Ti3NbSe8 (P-6m2)

Ti3NbSe8 was derived from Mo3VSe8 (P-6m2; itself a constructed crystal) by replacing V by Nb, then replacing Mo by Ti.

How was it computed?
Structure relaxed by r2SCAN+D3(BJ) in the program VASP. Also run on that structure: the hybrid HSE06+D3(BJ) (VASP). Relaxed separately: rev-vdW-DF2 (VASP).

Computing times, on virtual CPUs of a shared AMD EPYC server
Method | k-points | One run
r2SCAN+D3(BJ) (VASP) | 10×10×1 | not given
r2SCAN+D3(BJ) (GPAW) | 10×10×1 | 2.7 min on 4 CPUs
rev-vdW-DF2 (VASP) | 10×10×1 | not given
MS-PBEl (VASP) | 10×10×1 | not given
r2SCAN (VASP) | 10×10×1 | not given
HSE06+D3(BJ) (VASP) | 10×10×1 | not given
One run is the wall time to compute the 12-atom cell from scratch, at fixed geometry with those k-points, plus any analysis of its bands, orbitals and charges, which differs between methods. HSE06+D3(BJ) (VASP) takes its exact exchange from every second k-point along each axis.

HSE06+D3(BJ) tends to make a metal's bands too wide and its moments too large, so a GGA is often nearer to measurement. The density of states is a broadened average over interpolated bands, and can be 20% or more from the value at the Fermi level itself.

Where are the atoms?
The crystal is hexagonal (P-6m2). Its primitive cell in fractional coordinates:
a, b, c = 3.478, 3.478, 24.867 Å; α, β, γ = 90°, 90°, 120°
Nb 0 0 0
Se 0 0 0.4358
Se 0 0 0.5642
Se 0.3333 0.6667 0.0664
Se 0.3333 0.6667 0.9336
Se 0.6667 0.3333 0.1849
Se 0.6667 0.3333 0.8151
Se 0.6667 0.3333 0.3131
Se 0.6667 0.3333 0.6869
Ti 0.3333 0.6667 0.5
Ti 0 0 0.2486
Ti 0 0 0.7514

What does the calculation predict?
Method | Formation energy (eV/atom) | Volume per atom (Å³) | Density of states within 0.4 eV of E_F (states/eV per atom)
r2SCAN+D3(BJ) | −1.126 | 21.71 | 0.58
HSE06+D3(BJ) | n/a | n/a | 0.26
rev-vdW-DF2 | −0.994 | 21.46 | 0.65

It has no band gap in r2SCAN+D3(BJ), and the states at the Fermi level are mainly Ti d and Nb d. It has none in HSE06+D3(BJ) either.